Relaxed structures: P21/c MoO2(010) on P4/mmm TiAlN2(001) [rock salt (100)]

3 cells of MoO2(010) on 10 of TiAlN2(001), with [001] along [100]; the film is strained by +3.8% and +1.8% in the plane and −3.8% along its normal. The learned potential PET-MAD placed the film on the substrate, for up to three pairs of terminations. DFT then relaxed up to 6 Å on each side of the interface, with the rest of the substrate held and the rest of the film rigid, and the same atoms of each slab alone.

The interface (30 Al, 30 Mo, 60 N, 60 O and 30 Ti atoms), relaxed in r2SCAN+rVV10:
210
Lattice="-5.8468 0 0 -2.9234 -14.6169 0 0 0 38.4" pbc="T T F"
N -7.313 -13.155 7.008
N -4.39 -13.155 7.008
N -7.313 -10.231 7.008
N -4.39 -10.231 7.008
N -4.39 -7.308 7.008
N -1.466 -7.308 7.008
N -4.39 -4.385 7.008
N -1.466 -4.385 7.008
N -4.39 -1.461 7.008
N -1.466 -1.461 7.008
Al -5.847 -14.614 7.095
Al -2.924 -14.614 7.095
Al -5.847 -11.691 7.095
Al -2.924 -11.691 7.095
Al -5.847 -8.768 7.095
Al -2.924 -8.768 7.095
Al -5.847 -5.844 7.095
Al -2.924 -5.844 7.095
Al -5.847 -2.921 7.095
Al -2.924 -2.921 7.095
Ti -7.309 -13.155 9.167
Ti -4.386 -13.155 9.167
N -5.847 -11.694 9.173
N -2.924 -11.694 9.173
Ti -7.309 -10.232 9.167
Ti -4.386 -10.232 9.167
N -5.847 -8.77 9.173
N -2.924 -8.77 9.173
Ti -4.386 -7.308 9.167
Ti -1.462 -7.308 9.167
N -5.847 -5.847 9.173
N -2.924 -5.847 9.173
Ti -4.386 -4.385 9.167
Ti -1.462 -4.385 9.167
N -5.847 -2.924 9.173
N -2.924 -2.924 9.173
Ti -4.386 -1.462 9.167
Ti -1.462 -1.462 9.167
N -2.924 0 9.173
N -0.001 0 9.173
N -7.308 -13.155 11.251
N -4.385 -13.155 11.251
Al -5.847 -11.694 11.251
Al -2.923 -11.694 11.251
N -7.308 -10.232 11.251
N -4.385 -10.232 11.251
Al -5.847 -8.77 11.251
Al -2.923 -8.77 11.251
N -4.385 -7.308 11.251
N -1.462 -7.308 11.251
Al -5.847 -5.847 11.251
Al -2.923 -5.847 11.251
N -4.385 -4.385 11.251
N -1.462 -4.385 11.251
Al -5.847 -2.923 11.251
Al -2.923 -2.923 11.251
N -4.385 -1.462 11.251
N -1.462 -1.462 11.251
Al -2.923 0 11.251
Al 0 0 11.251
N -8.764 -14.611 13.313
N -5.844 -14.614 13.315
N -5.843 -11.688 13.314
N -2.919 -11.69 13.323
N -5.849 -8.768 13.334
N -2.925 -8.771 13.326
N -5.85 -5.854 13.321
N -2.928 -5.847 13.319
N -5.846 -2.926 13.326
N -2.924 -2.927 13.333
Ti -7.299 -13.15 13.35
Ti -4.385 -13.148 13.355
Ti -7.308 -10.228 13.371
Ti -4.382 -10.23 13.364
Ti -4.384 -7.311 13.364
Ti -1.472 -7.302 13.374
Ti -4.393 -4.396 13.353
Ti -1.458 -4.398 13.367
Ti -4.386 -1.453 13.361
Ti -1.456 -1.458 13.355
N -7.289 -13.155 15.416
N -4.375 -13.161 15.387
N -4.382 -10.239 15.427
N -4.39 -7.306 15.42
N -4.401 -4.386 15.431
N -1.46 -4.395 15.428
Al -2.944 -2.951 15.424
N -4.385 -1.454 15.404
N -1.442 -1.445 15.412
Al -8.731 -14.578 15.476
Al -5.862 -14.562 15.487
Al -5.808 -11.71 15.534
Al -2.928 -11.703 15.495
N -7.291 -10.234 15.457
Al -5.82 -8.768 15.482
N -1.49 -7.296 15.451
Al -5.845 -5.856 15.536
Al -2.946 -5.861 15.529
Al -5.832 -2.954 15.475
Al -2.982 -8.766 15.553
N -2.918 -2.901 17.324
N -2.882 -11.718 17.394
N -5.883 -8.759 17.381
Ti -1.474 -1.456 17.407
N -5.837 -0.025 17.43
N -5.808 -14.597 17.454
N -5.824 -11.744 17.496
N -2.943 -8.785 17.531
N -5.824 -5.832 17.491
N -2.969 -5.841 17.48
N -5.86 -2.917 17.457
Ti -7.297 -10.223 17.577
Ti -1.492 -7.291 17.651
Ti -4.372 -4.425 17.656
Ti -4.363 -1.522 17.722
Ti -7.288 -13.172 17.834
Ti -4.311 -13.155 17.811
Ti -1.479 -4.306 17.825
Ti -4.425 -10.283 17.926
Ti -4.47 -7.417 17.965
O -1.535 -6.732 19.488
O -2.029 -3.843 19.527
O -4.098 -1.416 19.543
O -7.875 -13.269 19.576
O -3.943 -10.96 19.612
O -4.87 -8.161 19.652
Mo -3.779 -12.836 20.643
Mo -5.483 -10.06 20.575
Mo -3.775 -3.197 20.626
Mo -5.492 -0.359 20.613
Mo -2.617 -5.378 20.713
Mo -6.609 -7.901 20.837
O -5.537 -12.043 21.372
O -5.497 -2.399 21.403
O -4.256 -14.49 21.544
O -7.146 -9.572 21.581
O -2.547 -7.215 21.666
O -4.2 -4.769 21.683
O -7.133 -14.513 21.874
O -2.479 -11.971 21.925
O -4.157 -9.625 21.902
O -1.23 -4.815 21.863
O -2.491 -2.295 21.865
O -5.406 -7.136 22.04
Mo -6.684 -12.854 22.887
Mo -0.847 -3.108 22.876
Mo -2.614 -10.248 23.001
Mo -3.737 -8.018 22.986
Mo -2.625 -0.493 22.975
Mo -5.556 -5.323 23.065
O -6.742 -11.022 23.874
O -0.912 -1.277 23.862
O -5.104 -13.462 23.977
O -2.172 -8.624 24.047
O -3.862 -6.156 23.954
O -5.121 -3.678 24.023
O -8.015 -13.437 24.214
O -5.105 -8.574 24.239
O -2.192 -3.705 24.198
O -3.847 -11.034 24.323
O -6.784 -6.161 24.342
O -3.839 -1.283 24.313
Mo -5.541 -10.217 25.248
Mo -2.618 -5.345 25.248
Mo -5.541 -0.472 25.248
Mo -3.748 -12.853 25.328
Mo -6.671 -7.981 25.328
Mo -3.748 -3.108 25.328
O -5.432 -12.031 26.293
O -2.509 -7.159 26.293
O -5.432 -2.287 26.293
O -4.162 -14.482 26.377
O -7.086 -9.61 26.377
O -4.162 -4.737 26.377
O -7.106 -14.484 26.565
O -4.182 -9.612 26.565
O -1.259 -4.739 26.565
O -2.51 -12.042 26.677
O -5.433 -7.17 26.677
O -2.51 -2.298 26.677
Mo -6.683 -12.856 27.575
Mo -2.598 -10.197 27.631
Mo -3.76 -7.984 27.575
Mo -5.521 -5.324 27.631
Mo -0.836 -3.111 27.575
Mo -2.598 -0.452 27.631
O -6.791 -11.028 28.668
O -3.867 -6.156 28.668
O -0.944 -1.284 28.668
O -5.123 -13.466 28.752
O -2.2 -8.594 28.752
O -5.124 -3.722 28.752
O -8.011 -13.453 28.996
O -5.088 -8.581 28.996
O -2.164 -3.708 28.996
O -3.776 -10.986 29.073
O -6.699 -6.114 29.073
O -3.776 -1.242 29.073
Mo -5.531 -10.321 29.859
Mo -2.608 -5.448 29.859
Mo -5.531 -0.576 29.859
Mo -3.832 -12.87 29.965
Mo -6.756 -7.998 29.965
Mo -3.832 -3.126 29.965
O -5.117 -11.82 30.986
O -2.193 -6.948 30.986
O -5.117 -2.076 30.986
O -3.23 -14.086 31.295
O -6.153 -9.214 31.295
O -3.23 -4.342 31.295

The strained slab of P21/c MoO2(010) alone (30 Mo and 60 O atoms), relaxed in r2SCAN+rVV10:
90
Lattice="-5.8468 0 0 -2.9234 -14.6169 0 0 0 25.6" pbc="T T F"
O -8.515 -13.647 6.885
O -3.97 -11.19 6.947
O -5.594 -8.776 6.885
O -6.896 -6.318 6.946
O -2.669 -3.903 6.885
O -3.977 -1.45 6.943
Mo -3.493 -12.57 8.224
Mo -5.106 -10.156 8.154
Mo -6.418 -7.697 8.224
Mo -2.183 -5.284 8.154
Mo -3.496 -2.823 8.224
Mo -5.106 -0.413 8.155
O -3.936 -14.357 8.95
O -5.285 -12.01 8.918
O -6.86 -9.485 8.95
O -2.362 -7.137 8.918
O -3.937 -4.612 8.949
O -5.286 -2.265 8.92
O -6.804 -14.378 9.36
O -8.081 -11.872 9.428
O -3.882 -9.506 9.361
O -5.158 -6.999 9.428
O -0.959 -4.634 9.361
O -2.235 -2.127 9.428
Mo -6.379 -12.741 10.458
Mo -2.278 -10.046 10.5
Mo -3.456 -7.868 10.458
Mo -5.201 -5.174 10.499
Mo -6.38 -2.996 10.459
Mo -2.278 -0.301 10.5
O -6.421 -10.851 11.371
O -3.498 -5.979 11.371
O -0.575 -1.107 11.371
O -4.761 -13.288 11.494
O -1.838 -8.416 11.494
O -4.761 -3.543 11.494
O -7.703 -13.284 11.73
O -4.78 -8.411 11.73
O -1.857 -3.539 11.73
O -3.514 -10.862 11.808
O -6.437 -5.989 11.808
O -3.514 -1.117 11.807
Mo -3.421 -12.693 12.835
Mo -5.214 -10.057 12.755
Mo -6.344 -7.82 12.835
Mo -2.291 -5.184 12.755
Mo -3.421 -2.948 12.835
Mo -5.214 -0.312 12.755
O -5.105 -11.871 13.8
O -2.182 -6.998 13.8
O -5.105 -2.126 13.8
O -3.835 -14.321 13.883
O -6.759 -9.449 13.883
O -3.835 -4.577 13.883
O -6.778 -14.323 14.072
O -3.855 -9.451 14.072
O -0.931 -4.579 14.072
O -8.03 -11.882 14.184
O -5.106 -7.01 14.184
O -2.183 -2.137 14.184
Mo -6.356 -12.696 15.082
Mo -2.271 -10.036 15.138
Mo -3.432 -7.823 15.082
Mo -5.194 -5.164 15.138
Mo -6.356 -2.951 15.082
Mo -2.271 -0.292 15.138
O -6.463 -10.868 16.175
O -3.54 -5.996 16.175
O -0.617 -1.123 16.175
O -4.796 -13.306 16.259
O -1.873 -8.434 16.259
O -4.796 -3.562 16.259
O -7.684 -13.292 16.503
O -4.76 -8.42 16.503
O -1.837 -3.548 16.503
O -3.448 -10.826 16.579
O -6.372 -5.953 16.579
O -3.448 -1.081 16.579
Mo -5.204 -10.16 17.366
Mo -2.281 -5.288 17.366
Mo -5.204 -0.416 17.366
Mo -3.505 -12.71 17.472
Mo -6.428 -7.838 17.472
Mo -3.505 -2.966 17.472
O -4.789 -11.66 18.493
O -1.866 -6.788 18.493
O -4.789 -1.915 18.493
O -2.903 -13.926 18.802
O -5.826 -9.054 18.802
O -2.903 -4.181 18.802

The interface (30 Al, 30 Mo, 60 N, 60 O and 30 Ti atoms), relaxed in r2SCAN+rVV10:
210
Lattice="-5.8468 0 0 -2.9234 -14.6169 0 0 0 38.4" pbc="T T F"
N -5.852 -11.694 6.933
N -2.929 -11.694 6.933
N -5.852 -8.771 6.933
N -2.929 -8.771 6.933
N -5.852 -5.847 6.933
N -2.929 -5.847 6.933
N -5.852 -2.924 6.933
N -2.929 -2.924 6.933
N -2.928 -0.001 6.933
N -0.005 -0.001 6.933
Ti -7.314 -13.156 6.982
Ti -4.39 -13.156 6.982
Ti -7.314 -10.233 6.982
Ti -4.39 -10.233 6.982
Ti -4.39 -7.31 6.982
Ti -1.467 -7.31 6.982
Ti -4.39 -4.386 6.982
Ti -1.467 -4.386 6.982
Ti -4.39 -1.463 6.982
Ti -1.467 -1.463 6.982
N -7.31 -13.155 8.99
N -4.386 -13.155 8.99
Al -5.846 -11.693 8.989
Al -2.923 -11.693 8.989
N -7.31 -10.232 8.99
N -4.386 -10.232 8.99
Al -5.846 -8.77 8.989
Al -2.923 -8.77 8.989
N -4.386 -7.308 8.99
N -1.463 -7.308 8.99
Al -5.846 -5.847 8.989
Al -2.923 -5.847 8.989
N -4.386 -4.385 8.99
N -1.463 -4.385 8.99
Al -5.846 -2.923 8.989
Al -2.923 -2.923 8.989
N -4.386 -1.462 8.99
N -1.463 -1.462 8.99
Al -2.923 0 8.989
Al 0 0 8.989
Ti -7.308 -13.155 11.069
Ti -4.385 -13.155 11.069
N -5.847 -11.694 11.069
N -2.923 -11.694 11.069
Ti -7.308 -10.232 11.069
Ti -4.385 -10.232 11.069
N -5.847 -8.77 11.069
N -2.923 -8.77 11.069
Ti -4.385 -7.308 11.069
Ti -1.462 -7.308 11.069
N -5.847 -5.847 11.069
N -2.923 -5.847 11.069
Ti -4.385 -4.385 11.069
Ti -1.462 -4.385 11.069
N -5.847 -2.923 11.069
N -2.923 -2.923 11.069
Ti -4.385 -1.462 11.069
Ti -1.462 -1.462 11.069
N -2.923 0 11.069
N 0 0 11.069
N -7.313 -13.157 13.147
N -7.279 -10.233 13.149
N -4.369 -13.155 13.159
Al -5.839 -11.696 13.187
Al -2.908 -11.714 13.16
N -4.387 -10.234 13.153
Al -5.837 -8.764 13.189
Al -2.904 -8.748 13.154
N -7.298 -7.3 13.159
N -4.364 -7.306 13.152
Al -5.848 -5.823 13.182
Al -2.911 -5.81 13.2
N -4.375 -4.395 13.168
N -1.488 -4.38 13.158
Al -5.863 -2.922 13.194
Al -2.944 -2.924 13.206
N -4.415 -1.467 13.161
N -1.464 -1.451 13.161
Al -5.846 -0.037 13.193
Al -2.938 -0.026 13.172
N -2.882 -8.758 15.131
N -5.851 -5.838 15.129
N -2.953 -0.006 15.104
N -2.893 -11.708 15.164
N -5.876 -2.928 15.155
N -2.961 -2.912 15.194
Ti -7.275 -13.198 15.315
Ti -4.351 -13.141 15.289
N -5.832 -11.688 15.254
Ti -7.369 -10.224 15.275
Ti -4.3 -10.233 15.27
N -5.828 -8.775 15.254
Ti -7.265 -7.27 15.334
Ti -4.331 -7.33 15.295
N -2.9 -5.821 15.324
N -5.842 -0.029 15.325
Ti -4.444 -4.417 15.416
Ti -1.445 -4.298 15.432
Ti -4.414 -1.553 15.444
Ti -1.54 -1.424 15.396
N -7.24 -13.175 17.339
Al -5.776 -11.602 17.26
Al -5.812 -8.863 17.25
N -4.227 -7.528 17.304
N -4.284 -12.991 17.396
N -7.275 -10.213 17.381
N -4.399 -10.25 17.402
Al -2.797 -5.769 17.359
N -1.678 -4.098 17.409
N -1.699 -1.06 17.388
Al -5.841 -0.101 17.36
N -7.164 -7.23 17.453
N -4.512 -4.761 17.473
N -4.67 -1.779 17.507
Al -2.806 -11.754 17.754
Al -2.798 -2.527 17.846
Al -2.944 -8.856 17.869
Al -5.655 -14.165 17.969
Al -5.48 -6.325 17.967
Al -5.725 -3.424 18.061
O -2.566 -11.779 19.539
O -3.158 -8.858 19.643
O -2.697 -2.312 19.617
O -6.047 -13.957 19.672
O -5.257 -6.672 19.692
O -6.055 -3.767 19.783
Mo -3.604 -10.495 20.817
Mo -7.704 -13.208 20.884
Mo -4.736 -8.288 20.905
Mo -6.526 -5.586 20.863
Mo -3.671 -0.847 20.881
Mo -1.838 -3.423 21.006
O -3.57 -12.44 21.734
O -6.51 -7.537 21.716
O -5.233 -9.954 21.807
O -2.33 -5.075 21.855
O -3.592 -2.673 21.873
O -5.246 -0.21 21.87
O -2.287 -9.987 22.045
O -6.474 -12.421 22.073
O -3.549 -7.539 22.148
O -5.205 -5.079 22.092
O -2.311 -0.268 22.062
O -0.635 -2.633 22.213
Mo -4.806 -13.222 23.121
Mo -1.863 -8.353 23.134
Mo -6.588 -10.582 23.212
Mo -3.68 -5.718 23.249
Mo -4.796 -3.477 23.195
Mo -0.766 -0.818 23.256
O -4.898 -11.383 24.107
O -1.972 -6.513 24.118
O -6.147 -8.951 24.231
O -4.924 -1.628 24.155
O -3.246 -13.801 24.251
O -3.237 -4.093 24.271
O -6.171 -13.805 24.417
O -3.228 -8.933 24.429
O -6.164 -4.059 24.447
O -7.822 -11.392 24.53
O -4.914 -6.524 24.544
O -1.993 -1.646 24.548
Mo -3.668 -10.572 25.473
Mo -6.592 -5.7 25.473
Mo -3.668 -0.828 25.473
Mo -7.722 -13.208 25.553
Mo -4.798 -8.336 25.553
Mo -1.875 -3.464 25.553
O -3.559 -12.386 26.518
O -6.483 -7.514 26.518
O -3.559 -2.642 26.518
O -5.213 -9.965 26.601
O -2.29 -5.093 26.601
O -5.213 -0.22 26.601
O -2.309 -9.967 26.79
O -5.233 -5.095 26.79
O -2.309 -0.222 26.79
O -6.484 -12.398 26.902
O -3.56 -7.525 26.902
O -0.637 -2.653 26.902
Mo -4.81 -13.211 27.8
Mo -1.887 -8.339 27.8
Mo -4.81 -3.467 27.8
Mo -6.572 -10.552 27.856
Mo -3.648 -5.68 27.856
Mo -0.725 -0.808 27.856
O -4.918 -11.384 28.893
O -1.994 -6.511 28.893
O -4.918 -1.639 28.893
O -3.251 -13.822 28.977
O -6.174 -8.95 28.977
O -3.251 -4.077 28.977
O -6.138 -13.808 29.221
O -3.215 -8.936 29.221
O -6.138 -4.064 29.221
O -7.749 -11.342 29.298
O -4.826 -6.469 29.298
O -1.903 -1.597 29.298
Mo -3.658 -10.676 30.084
Mo -6.582 -5.804 30.084
Mo -3.658 -0.932 30.084
Mo -7.806 -13.226 30.19
Mo -4.883 -8.354 30.19
Mo -1.959 -3.481 30.19
O -3.244 -12.176 31.211
O -6.167 -7.304 31.211
O -3.244 -2.431 31.211
O -7.204 -14.442 31.52
O -4.28 -9.569 31.52
O -1.357 -4.697 31.52
